Relaxed crystal structures

LaCl2F (C2/c), relaxed in r2SCAN:
{"group": "C2/c", "cell": {"a": 9.295, "b": 6.119, "c": 7.2, "beta": 109.77}, "sites": [["La", "4e", 0, 0.2336, 0.25], ["Cl", "8f", 0.1903, 0.4714, 0.6071], ["F", "4a", 0, 0, 0]]}

LaI3 (Cmcm), relaxed in r2SCAN:
{"group": "Cmcm", "cell": {"a": 4.454, "b": 14.643, "c": 10.172}, "sites": [["La", "4c", 0, 0.2422, 0.25], ["I", "4c", 0, 0.5855, 0.25], ["I", "8f", 0, 0.8515, 0.0661]]}

La2Al3Br15 (R32), relaxed in r2SCAN:
{"group": "R32", "cell": {"a": 12.893, "c": 23.111}, "sites": [["La", "6c", 0, 0, 0.0895], ["Al", "9e", 0.5317, 0, 0.5], ["Br", "9d", 0.1663, 0, 0], ["Br", "18f", 0.1743, 0.012, 0.1924], ["Br", "18f", 0.2573, 0.2611, 0.0935]]}

La2Al3I12Br3 (R32), relaxed in r2SCAN:
{"group": "R32", "cell": {"a": 14.001, "c": 24.078}, "sites": [["La", "6c", 0, 0, 0.0863], ["Al", "9e", 0.5303, 0, 0.5], ["Br", "9d", 0.1524, 0, 0], ["I", "18f", 0.171, 0.0064, 0.1917], ["I", "18f", 0.2606, 0.2626, 0.0881]]}

La2Al3I15 (R32), relaxed in r2SCAN:
{"group": "R32", "cell": {"a": 14.026, "c": 24.911}, "sites": [["La", "6c", 0, 0, 0.0882], ["Al", "9e", 0.5331, 0, 0.5], ["I", "9d", 0.1679, 0, 0], ["I", "18f", 0.1712, 0.0085, 0.1898], ["I", "18f", 0.2611, 0.266, 0.0909]]}

La2Al3I12Br3 (R3), relaxed in r2SCAN:
{"group": "R3", "cell": {"a": 13.9, "c": 23.824}, "sites": [["La", "3a", 0, 0, 0.089], ["La", "3a", 0, 0, 0.9046], ["Al", "9b", 0.3261, 0.1963, 0.1631], ["I", "9b", 0.1667, -0.0062, -0.0043], ["I", "9b", 0.1721, 0.0055, 0.1958], ["I", "9b", 0.0167, 0.1764, 0.7985], ["Br", "9b", 0.2422, 0.2402, 0.0917], ["I", "9b", 0.2763, 0.2601, 0.9017]]}

La2Al3I12Br3 (R-3c), relaxed in r2SCAN:
{"group": "R-3c", "cell": {"a": 14.663, "c": 25.499}, "sites": [["La", "12c", 0, 0, 0.3329], ["Al", "18e", 0.4655, 0, 0.25], ["Br", "18e", 0.1429, 0, 0.25], ["I", "36f", 0.1698, 0.018, 0.4325], ["I", "36f", 0.2517, 0.2546, 0.3429]]}

La2Al3I12Br3 (C2), relaxed in r2SCAN:
{"group": "C2", "cell": {"a": 17.607, "b": 14.483, "c": 11.598, "beta": 109.38}, "sites": [["La", "4c", 0.0761, 0, 0.8982], ["Al", "2b", 0, 0.0369, 0.5], ["Al", "4c", 0.2671, 0.2594, 0.0527], ["Br", "2a", 0, 0.1485, 0], ["Br", "4c", 0.0905, 0.9359, 0.1487], ["I", "4c", 0.1921, 0.1771, 0.8492], ["I", "4c", 0.2306, 0.191, 0.2245], ["I", "4c", 0.2292, 0.4312, 0.0077], ["I", "4c", 0.4199, 0.2583, 0.1033], ["I", "4c", 0.113, 0.9351, 0.6368], ["I", "4c", 0.9549, 0.132, 0.6489]]}

La2Al3I12Cl3 (R32), relaxed in r2SCAN:
{"group": "R32", "cell": {"a": 13.973, "c": 23.674}, "sites": [["La", "6c", 0, 0, 0.0848], ["Al", "9e", 0.5272, 0, 0.5], ["Cl", "9d", 0.1414, 0, 0], ["I", "18f", 0.1706, 0.0039, 0.1928], ["I", "18f", 0.2602, 0.2594, 0.0866]]}

La2Al3I12Cl3 (P21), relaxed in r2SCAN:
{"group": "P2_1", "cell": {"a": 11.332, "b": 13.795, "c": 17.76, "beta": 105.7}, "sites": [["La", "2a", 0.0643, 0.999, 0.1481], ["La", "2a", 0.0876, 0.4375, 0.679], ["Al", "2a", -0.0034, 0.7164, 0.506], ["Al", "2a", 0.0455, 0.2724, 0.022], ["Al", "2a", 0.4847, 0.437, 0.7392], ["I", "2a", 0.016, 0.0303, 0.5053], ["I", "2a", 0.0654, 0.7661, 0.6461], ["I", "2a", 0.0831, 0.1048, 0.9719], ["I", "2a", 0.0788, 0.2482, 0.1681], ["I", "2a", 0.1352, 0.7812, 0.4249], ["I", "2a", 0.1741, 0.8249, 0.0475], ["I", "2a", 0.1837, 0.4066, 0.9967], ["I", "2a", 0.2137, 0.2838, 0.5685], ["I", "2a", 0.3338, 0.5536, 0.6477], ["I", "2a", 0.349, 0.3402, 0.8066], ["I", "2a", 0.3668, 0.0509, 0.164], ["I", "2a", 0.3997, 0.8251, 0.3247], ["Cl", "2a", 0.0067, 0.3287, 0.7904], ["Cl", "2a", 0.133, 0.0259, 0.3096], ["Cl", "2a", 0.1493, 0.5554, 0.8145]]}

La2Al3I12Cl3 (R3), relaxed in r2SCAN:
{"group": "R3", "cell": {"a": 13.106, "c": 25.859}, "sites": [["La", "3a", 0, 0, 0.089], ["La", "3a", 0, 0, 0.9194], ["Al", "9b", 0.3184, 0.1912, 0.1698], ["I", "9b", 0.1846, 0.0102, 0.0035], ["Cl", "9b", 0.1619, 0.0172, 0.1765], ["I", "9b", -0.0045, 0.178, 0.8223], ["I", "9b", 0.2685, 0.2843, 0.0957], ["I", "9b", 0.2775, 0.2923, 0.9161]]}
